Relaxed structures from a DFT study of CH2CHNH2 adsorbed on Si-terminated NiSi2(111)

They can include metastable forms and reference structures, such as a clean host or a free molecule. Learned potentials proposed many of the starting structures, and made any amorphous part.

A slab (C2H5NNi36Si72), relaxed in rev-vdW-DF2 with the first 54 atoms held:
116
Lattice="11.5344 0 0 -5.7672 9.9891 0 0 0 27.5" pbc="T T F"
Si 0 2.22 6
Si 3.845 2.22 6
Si 7.69 2.22 6
Si -1.922 5.55 6
Si 1.922 5.55 6
Si 5.767 5.55 6
Si -3.845 8.879 6
Si 0 8.879 6
Si 3.845 8.879 6
Ni 1.922 1.11 6.785
Ni 5.767 1.11 6.785
Ni 9.612 1.11 6.785
Ni 0 4.44 6.785
Ni 3.845 4.44 6.785
Ni 7.69 4.44 6.785
Ni -1.922 7.769 6.785
Ni 1.922 7.769 6.785
Ni 5.767 7.769 6.785
Si 0 0 7.57
Si 3.845 0 7.57
Si 7.69 0 7.57
Si -1.922 3.33 7.57
Si 1.922 3.33 7.57
Si 5.767 3.33 7.57
Si -3.845 6.659 7.57
Si 0 6.659 7.57
Si 3.845 6.659 7.57
Si 1.922 1.11 9.139
Si 5.767 1.11 9.139
Si 9.612 1.11 9.139
Si 0 4.44 9.139
Si 3.845 4.44 9.139
Si 7.69 4.44 9.139
Si -1.922 7.769 9.139
Si 1.922 7.769 9.139
Si 5.767 7.769 9.139
Ni 0 0 9.924
Ni 3.845 0 9.924
Ni 7.69 0 9.924
Ni -1.922 3.33 9.924
Ni 1.922 3.33 9.924
Ni 5.767 3.33 9.924
Ni -3.845 6.659 9.924
Ni 0 6.659 9.924
Ni 3.845 6.659 9.924
Si 0 2.22 10.709
Si 3.845 2.22 10.709
Si 7.69 2.22 10.709
Si -1.922 5.55 10.709
Si 1.922 5.55 10.709
Si 5.767 5.55 10.709
Si -3.845 8.879 10.709
Si 0 8.879 10.709
Si 3.845 8.879 10.709
Si -1.89 3.31 12.275
Si 1.955 3.308 12.274
Si 5.798 3.307 12.272
Si -3.811 6.64 12.27
Si 0.035 6.641 12.273
Si 3.878 6.64 12.268
Si -5.732 9.969 12.273
Si -1.887 9.969 12.276
Si 1.955 9.968 12.271
Ni 0.035 2.196 13.067
Ni 3.88 2.199 13.069
Ni 7.722 2.195 13.061
Ni -1.886 5.532 13.059
Ni 1.963 5.529 13.061
Ni 5.8 5.528 13.058
Ni -3.809 8.855 13.063
Ni 0.039 8.857 13.069
Ni 3.881 8.855 13.063
Si 9.648 1.086 13.837
Si 0.039 4.42 13.833
Si 7.728 4.416 13.832
Si 5.805 7.744 13.843
Si 1.962 1.084 13.851
Si 5.803 1.085 13.855
Si 3.884 4.416 13.852
Si -1.882 7.748 13.852
Si 1.961 7.744 13.852
Si 7.732 2.176 15.447
Si -1.869 5.538 15.447
Si 1.976 5.515 15.439
Si 5.822 5.514 15.433
Si -3.787 8.835 15.441
Si 3.895 8.852 15.437
Si 0.076 2.187 15.456
Si 3.901 2.191 15.452
Si 0.063 8.845 15.456
Ni 9.675 1.085 16.138
Ni 0.056 4.415 16.123
Ni 7.74 4.409 16.122
Ni 5.819 7.729 16.149
Ni 1.986 1.07 16.161
Ni 5.822 1.075 16.168
Ni 3.9 4.407 16.162
Ni -1.865 7.743 16.165
Ni 1.982 7.736 16.163
Si -1.873 3.31 16.866
Si 1.966 3.303 16.904
Si 5.83 3.306 16.889
Si -3.793 6.616 16.9
Si 0.056 6.615 16.899
Si 3.9 6.624 16.861
Si -5.709 9.944 16.851
Si -1.865 9.956 16.879
Si 1.991 9.963 16.906
C 9.524 3.338 18.924
H 8.586 2.797 19.103
H -2.09 4.411 19.134
H 10.049 0.793 19.363
C -0.83 2.725 19.419
H 0.09 3.306 19.528
N -0.715 1.419 19.608
H 0.199 0.984 19.712

A slab (C2H5NNi36Si72), relaxed in rev-vdW-DF2 with the first 54 atoms held:
116
Lattice="11.5344 0 0 -5.7672 9.9891 0 0 0 27.5" pbc="T T F"
Si 0 2.22 6
Si 3.845 2.22 6
Si 7.69 2.22 6
Si -1.922 5.55 6
Si 1.922 5.55 6
Si 5.767 5.55 6
Si -3.845 8.879 6
Si 0 8.879 6
Si 3.845 8.879 6
Ni 1.922 1.11 6.785
Ni 5.767 1.11 6.785
Ni 9.612 1.11 6.785
Ni 0 4.44 6.785
Ni 3.845 4.44 6.785
Ni 7.69 4.44 6.785
Ni -1.922 7.769 6.785
Ni 1.922 7.769 6.785
Ni 5.767 7.769 6.785
Si 0 0 7.57
Si 3.845 0 7.57
Si 7.69 0 7.57
Si -1.922 3.33 7.57
Si 1.922 3.33 7.57
Si 5.767 3.33 7.57
Si -3.845 6.659 7.57
Si 0 6.659 7.57
Si 3.845 6.659 7.57
Si 1.922 1.11 9.139
Si 5.767 1.11 9.139
Si 9.612 1.11 9.139
Si 0 4.44 9.139
Si 3.845 4.44 9.139
Si 7.69 4.44 9.139
Si -1.922 7.769 9.139
Si 1.922 7.769 9.139
Si 5.767 7.769 9.139
Ni 0 0 9.924
Ni 3.845 0 9.924
Ni 7.69 0 9.924
Ni -1.922 3.33 9.924
Ni 1.922 3.33 9.924
Ni 5.767 3.33 9.924
Ni -3.845 6.659 9.924
Ni 0 6.659 9.924
Ni 3.845 6.659 9.924
Si 0 2.22 10.709
Si 3.845 2.22 10.709
Si 7.69 2.22 10.709
Si -1.922 5.55 10.709
Si 1.922 5.55 10.709
Si 5.767 5.55 10.709
Si -3.845 8.879 10.709
Si 0 8.879 10.709
Si 3.845 8.879 10.709
Si -1.903 3.315 12.275
Si 1.968 3.318 12.273
Si 5.803 3.322 12.278
Si 0.029 6.646 12.28
Si 3.893 6.635 12.269
Si 7.699 6.627 12.277
Si -5.736 9.961 12.273
Si -1.885 9.965 12.281
Si 1.949 9.969 12.282
Ni 0.033 2.202 13.045
Ni 3.894 2.212 13.043
Ni -1.912 5.533 13.048
Ni 1.981 5.54 13.037
Ni -3.82 8.839 13.043
Ni 3.885 8.846 13.046
Ni 7.72 2.208 13.063
Ni 5.789 5.522 13.143
Ni 0.036 8.857 13.072
Si 1.975 1.082 13.765
Si 9.639 1.079 13.806
Si 0.039 4.443 13.752
Si 5.803 1.097 13.864
Si 3.86 4.403 13.939
Si 7.729 4.412 13.913
Si -1.893 7.744 13.852
Si 1.969 7.743 13.862
Si 5.801 7.753 13.915
Si 0.061 2.209 15.398
Si 3.916 2.185 15.445
Si 1.992 5.536 15.436
Si -3.785 8.819 15.432
Si 3.883 8.832 15.432
Si 7.741 2.182 15.469
Si -1.892 5.521 15.452
Si 5.796 5.502 15.542
Si 0.051 8.843 15.464
Ni 2.01 1.052 16.013
Ni 0.062 4.469 15.988
Ni 9.676 1.068 16.081
Ni 5.83 1.07 16.173
Ni 7.754 4.383 16.24
Ni -1.877 7.733 16.161
Ni 1.983 7.749 16.172
Ni 3.833 4.365 16.288
Ni 5.812 7.763 16.253
Si 0.076 0.085 16.873
Si -1.742 3.267 16.93
Si 5.811 3.275 16.938
Si -3.781 6.624 16.923
Si 0.056 6.612 16.878
Si 3.871 6.623 16.931
Si -1.887 9.966 16.886
Si 2.012 9.977 16.907
Si 1.705 3.155 17.051
C 0.54 2.521 18.646
N 0.447 0.999 18.66
C -0.879 3.128 18.677
H 1.365 0.617 18.928
H -0.805 4.159 19.062
H -0.238 0.7 19.372
H 10.007 2.567 19.378
H 1.079 2.805 19.566

A slab (C2H5NNi36Si72), relaxed in rev-vdW-DF2 with the first 54 atoms held:
116
Lattice="11.5344 0 0 -5.7672 9.9891 0 0 0 27.5" pbc="T T F"
Si 0 2.22 6
Si 3.845 2.22 6
Si 7.69 2.22 6
Si -1.922 5.55 6
Si 1.922 5.55 6
Si 5.767 5.55 6
Si -3.845 8.879 6
Si 0 8.879 6
Si 3.845 8.879 6
Ni 1.922 1.11 6.785
Ni 5.767 1.11 6.785
Ni 9.612 1.11 6.785
Ni 0 4.44 6.785
Ni 3.845 4.44 6.785
Ni 7.69 4.44 6.785
Ni -1.922 7.769 6.785
Ni 1.922 7.769 6.785
Ni 5.767 7.769 6.785
Si 0 0 7.57
Si 3.845 0 7.57
Si 7.69 0 7.57
Si -1.922 3.33 7.57
Si 1.922 3.33 7.57
Si 5.767 3.33 7.57
Si -3.845 6.659 7.57
Si 0 6.659 7.57
Si 3.845 6.659 7.57
Si 1.922 1.11 9.139
Si 5.767 1.11 9.139
Si 9.612 1.11 9.139
Si 0 4.44 9.139
Si 3.845 4.44 9.139
Si 7.69 4.44 9.139
Si -1.922 7.769 9.139
Si 1.922 7.769 9.139
Si 5.767 7.769 9.139
Ni 0 0 9.924
Ni 3.845 0 9.924
Ni 7.69 0 9.924
Ni -1.922 3.33 9.924
Ni 1.922 3.33 9.924
Ni 5.767 3.33 9.924
Ni -3.845 6.659 9.924
Ni 0 6.659 9.924
Ni 3.845 6.659 9.924
Si 0 2.22 10.709
Si 3.845 2.22 10.709
Si 7.69 2.22 10.709
Si -1.922 5.55 10.709
Si 1.922 5.55 10.709
Si 5.767 5.55 10.709
Si -3.845 8.879 10.709
Si 0 8.879 10.709
Si 3.845 8.879 10.709
Si -1.89 3.307 12.281
Si 1.938 3.3 12.268
Si 5.819 3.303 12.274
Si 0.008 6.641 12.267
Si -3.791 6.651 12.279
Si 3.882 6.658 12.272
Si -1.903 9.948 12.275
Si -5.735 9.972 12.28
Si 1.95 9.971 12.281
Ni 3.876 2.158 13.036
Ni 1.917 5.548 13.03
Ni 5.845 5.549 13.039
Ni 0.036 2.2 13.071
Ni 7.73 2.197 13.072
Ni -1.885 5.516 13.101
Ni 0.022 8.849 13.062
Ni -3.821 8.861 13.104
Ni 3.878 8.864 13.061
Si 3.877 4.418 13.565
Si 5.811 1.077 13.838
Si 1.951 7.76 13.845
Si 1.953 1.09 13.89
Si 9.655 1.09 13.87
Si 0.036 4.407 13.892
Si 7.733 4.405 13.89
Si -1.894 7.741 13.877
Si 5.795 7.754 13.897
Si 3.91 2.192 15.419
Si 1.959 5.524 15.409
Si 5.891 5.535 15.441
Si 0.046 8.843 15.445
Si 0.052 2.184 15.475
Si 7.755 2.179 15.479
Si -1.853 5.489 15.496
Si -3.8 8.867 15.497
Si 3.898 8.873 15.45
Ni 3.941 4.46 15.731
Ni 5.823 1.077 16.138
Ni 1.996 1.125 16.22
Ni 9.674 1.077 16.18
Ni 0.109 4.388 16.231
Ni 7.741 4.38 16.228
Ni -1.877 7.723 16.186
Ni 1.978 7.742 16.158
Ni 5.801 7.737 16.237
Si 3.857 6.51 16.82
Si -1.849 3.291 16.941
Si 5.666 3.344 16.89
Si 2.193 3.404 16.932
Si -3.803 6.612 16.93
Si 0.068 6.627 16.909
Si -5.704 9.979 16.933
Si -1.855 9.963 16.902
Si 1.966 9.96 16.901
C 3.251 4.01 18.543
C 4.694 3.455 18.6
N 3.293 5.529 18.572
H 2.342 5.9 18.723
H 4.652 2.419 18.975
H 5.291 4.025 19.338
H 3.868 5.846 19.367
H 2.717 3.703 19.462

A slab (C2H5NNi36Si72), relaxed in rev-vdW-DF2 with the first 54 atoms held:
116
Lattice="11.5344 0 0 -5.7672 9.9891 0 0 0 27.5" pbc="T T F"
Si 0 2.22 6
Si 3.845 2.22 6
Si 7.69 2.22 6
Si -1.922 5.55 6
Si 1.922 5.55 6
Si 5.767 5.55 6
Si -3.845 8.879 6
Si 0 8.879 6
Si 3.845 8.879 6
Ni 1.922 1.11 6.785
Ni 5.767 1.11 6.785
Ni 9.612 1.11 6.785
Ni 0 4.44 6.785
Ni 3.845 4.44 6.785
Ni 7.69 4.44 6.785
Ni -1.922 7.769 6.785
Ni 1.922 7.769 6.785
Ni 5.767 7.769 6.785
Si 0 0 7.57
Si 3.845 0 7.57
Si 7.69 0 7.57
Si -1.922 3.33 7.57
Si 1.922 3.33 7.57
Si 5.767 3.33 7.57
Si -3.845 6.659 7.57
Si 0 6.659 7.57
Si 3.845 6.659 7.57
Si 1.922 1.11 9.139
Si 5.767 1.11 9.139
Si 9.612 1.11 9.139
Si 0 4.44 9.139
Si 3.845 4.44 9.139
Si 7.69 4.44 9.139
Si -1.922 7.769 9.139
Si 1.922 7.769 9.139
Si 5.767 7.769 9.139
Ni 0 0 9.924
Ni 3.845 0 9.924
Ni 7.69 0 9.924
Ni -1.922 3.33 9.924
Ni 1.922 3.33 9.924
Ni 5.767 3.33 9.924
Ni -3.845 6.659 9.924
Ni 0 6.659 9.924
Ni 3.845 6.659 9.924
Si 0 2.22 10.709
Si 3.845 2.22 10.709
Si 7.69 2.22 10.709
Si -1.922 5.55 10.709
Si 1.922 5.55 10.709
Si 5.767 5.55 10.709
Si -3.845 8.879 10.709
Si 0 8.879 10.709
Si 3.845 8.879 10.709
Si -1.893 3.306 12.276
Si 1.96 3.299 12.274
Si 5.802 3.312 12.281
Si 3.876 6.641 12.268
Si -3.818 6.656 12.27
Si 0.023 6.652 12.273
Si -5.716 9.952 12.271
Si -1.881 9.976 12.279
Si 1.959 9.972 12.282
Ni 0.043 2.163 13.04
Ni -1.913 5.548 13.04
Ni 3.879 2.204 13.068
Ni 7.728 2.202 13.065
Ni 1.957 5.532 13.05
Ni 5.795 5.543 13.055
Ni -3.782 8.864 13.104
Ni 0.037 8.86 13.066
Ni 3.894 8.85 13.053
Si 0.019 4.407 13.706
Si 3.884 4.421 13.842
Si 1.966 7.753 13.834
Si 1.971 1.096 13.902
Si 5.803 1.088 13.868
Si 9.65 1.075 13.853
Si 7.712 4.425 13.851
Si -1.861 7.743 13.916
Si 5.821 7.756 13.865
Si 0.057 2.142 15.44
Si -1.908 5.53 15.444
Si 1.94 5.501 15.423
Si 5.807 5.535 15.437
Si 3.915 8.829 15.433
Si 3.912 2.198 15.476
Si 7.754 2.19 15.455
Si -3.729 8.87 15.499
Si 0.072 8.853 15.478
Ni -0.048 4.347 15.911
Ni 3.883 4.426 16.138
Ni 1.99 7.724 16.119
Ni 9.662 1.038 16.159
Ni 2.004 1.123 16.233
Ni 5.837 1.088 16.171
Ni 7.702 4.419 16.16
Ni 5.868 7.759 16.174
Ni -1.797 7.717 16.252
Si -1.878 3.296 16.867
Si 5.791 3.313 16.89
Si -3.756 6.624 16.902
Si 3.917 6.64 16.873
Si 1.979 9.926 16.892
Si -5.697 9.982 16.895
Si -1.844 9.965 16.947
Si 1.876 3.449 16.95
Si 0.155 6.438 16.976
C 1.27 4.199 18.718
C 0.761 5.681 18.674
H 0.407 3.543 18.935
H 1.585 6.34 18.996
H -0.033 5.792 19.433
H 3.088 4.574 19.615
N 2.221 4.062 19.805
H 2.461 3.085 19.987

A slab (C2H5NNi36Si72), relaxed in rev-vdW-DF2 with the first 54 atoms held:
116
Lattice="11.5344 0 0 -5.7672 9.9891 0 0 0 27.5" pbc="T T F"
Si 0 2.22 6
Si 3.845 2.22 6
Si 7.69 2.22 6
Si -1.922 5.55 6
Si 1.922 5.55 6
Si 5.767 5.55 6
Si -3.845 8.879 6
Si 0 8.879 6
Si 3.845 8.879 6
Ni 1.922 1.11 6.785
Ni 5.767 1.11 6.785
Ni 9.612 1.11 6.785
Ni 0 4.44 6.785
Ni 3.845 4.44 6.785
Ni 7.69 4.44 6.785
Ni -1.922 7.769 6.785
Ni 1.922 7.769 6.785
Ni 5.767 7.769 6.785
Si 0 0 7.57
Si 3.845 0 7.57
Si 7.69 0 7.57
Si -1.922 3.33 7.57
Si 1.922 3.33 7.57
Si 5.767 3.33 7.57
Si -3.845 6.659 7.57
Si 0 6.659 7.57
Si 3.845 6.659 7.57
Si 1.922 1.11 9.139
Si 5.767 1.11 9.139
Si 9.612 1.11 9.139
Si 0 4.44 9.139
Si 3.845 4.44 9.139
Si 7.69 4.44 9.139
Si -1.922 7.769 9.139
Si 1.922 7.769 9.139
Si 5.767 7.769 9.139
Ni 0 0 9.924
Ni 3.845 0 9.924
Ni 7.69 0 9.924
Ni -1.922 3.33 9.924
Ni 1.922 3.33 9.924
Ni 5.767 3.33 9.924
Ni -3.845 6.659 9.924
Ni 0 6.659 9.924
Ni 3.845 6.659 9.924
Si 0 2.22 10.709
Si 3.845 2.22 10.709
Si 7.69 2.22 10.709
Si -1.922 5.55 10.709
Si 1.922 5.55 10.709
Si 5.767 5.55 10.709
Si -3.845 8.879 10.709
Si 0 8.879 10.709
Si 3.845 8.879 10.709
Si -1.903 3.32 12.28
Si 1.947 3.312 12.268
Si 5.801 3.312 12.267
Si -3.806 6.64 12.28
Si 0.026 6.641 12.278
Si 3.877 6.642 12.268
Si -5.727 9.965 12.275
Si -1.884 9.965 12.28
Si 1.951 9.969 12.271
Ni 0.019 2.198 13.047
Ni 3.88 2.207 13.039
Ni 5.801 5.529 13.049
Ni 7.712 2.193 13.069
Ni -1.89 5.54 13.097
Ni 1.957 5.53 13.052
Ni -3.792 8.848 13.09
Ni 0.039 8.855 13.074
Ni 3.882 8.864 13.055
Si 1.954 1.097 13.808
Si 0.038 4.413 13.841
Si 3.881 4.422 13.833
Si 7.721 4.416 13.846
Si 1.969 7.746 13.843
Si 5.801 7.744 13.83
Si 5.791 1.085 13.863
Si 9.64 1.088 13.851
Si -1.865 7.747 13.915
Si 0.025 2.179 15.427
Si 3.892 2.247 15.405
Si 7.722 2.185 15.449
Si 1.972 5.517 15.416
Si 5.787 5.503 15.432
Si 3.91 8.862 15.436
Si -1.877 5.535 15.495
Si -3.787 8.836 15.468
Si 0.088 8.838 15.457
Ni 1.966 1.096 16.089
Ni 0.045 4.387 16.139
Ni 7.716 4.403 16.14
Ni 2.007 7.744 16.149
Ni 5.823 7.736 16.121
Ni 5.789 1.081 16.181
Ni 9.647 1.079 16.164
Ni 3.876 4.423 16.156
Ni -1.822 7.767 16.261
Si 3.864 0.034 16.812
Si -1.893 3.298 16.898
Si 1.968 3.284 16.872
Si 5.8 3.308 16.91
Si 0.149 6.57 16.899
Si 3.921 6.639 16.883
Si 7.697 6.604 16.894
Si -5.72 9.963 16.915
Si 1.962 9.965 16.912
C -2.084 7.964 18.338
N -2.377 9.427 18.592
C -3.229 7.013 18.669
H -3.385 9.616 18.721
H -1.163 7.74 18.889
H -2.833 6.089 19.123
H -4 7.428 19.341
H -1.869 9.815 19.397
